Relaxed crystal structures

Cs2Pd3Se4 (Fmmm), relaxed in r2SCANh:
{"group": "Fmmm", "cell": {"a": 6.54, "b": 11.136, "c": 14.557}, "sites": [["Cs", "8i", 0, 0, 0.3448], ["Pd", "4a", 0, 0, 0], ["Pd", "8e", 0.25, 0.25, 0], ["Se", "16m", 0, 0.1677, 0.1104]]}

SrPdSe (I4/mmm), relaxed in r2SCAN:
{"group": "I4/mmm", "cell": {"a": 10.821, "c": 5.963}, "sites": [["Sr", "8j", 0.2102, 0.5, 0], ["Pd", "8h", 0.169, 0.169, 0], ["Se", "8i", 0.3151, 0, 0]]}

SrPdSe (Cmcm), relaxed in r2SCAN:
{"group": "Cmcm", "cell": {"a": 6.061, "b": 7.884, "c": 6.158}, "sites": [["Sr", "4c", 0, 0.6598, 0.25], ["Pd", "4a", 0, 0, 0], ["Se", "4c", 0, 0.2483, 0.25]]}

K2Pd3Se4 (Fmmm), relaxed in r2SCAN:
{"group": "Fmmm", "cell": {"a": 6.365, "b": 10.991, "c": 13.355}, "sites": [["K", "8i", 0, 0, 0.3513], ["Pd", "4a", 0, 0, 0], ["Pd", "8e", 0.25, 0.25, 0], ["Se", "16m", 0, 0.1663, 0.1239]]}

LaPdSe (P4/nmm), relaxed in r2SCAN:
{"group": "P4/nmm", "origin": 2, "cell": {"a": 4.073, "c": 8.866}, "sites": [["La", "2c", 0.25, 0.25, 0.2694], ["Pd", "2a", 0.75, 0.25, 0], ["Se", "2c", 0.25, 0.25, 0.6342]]}
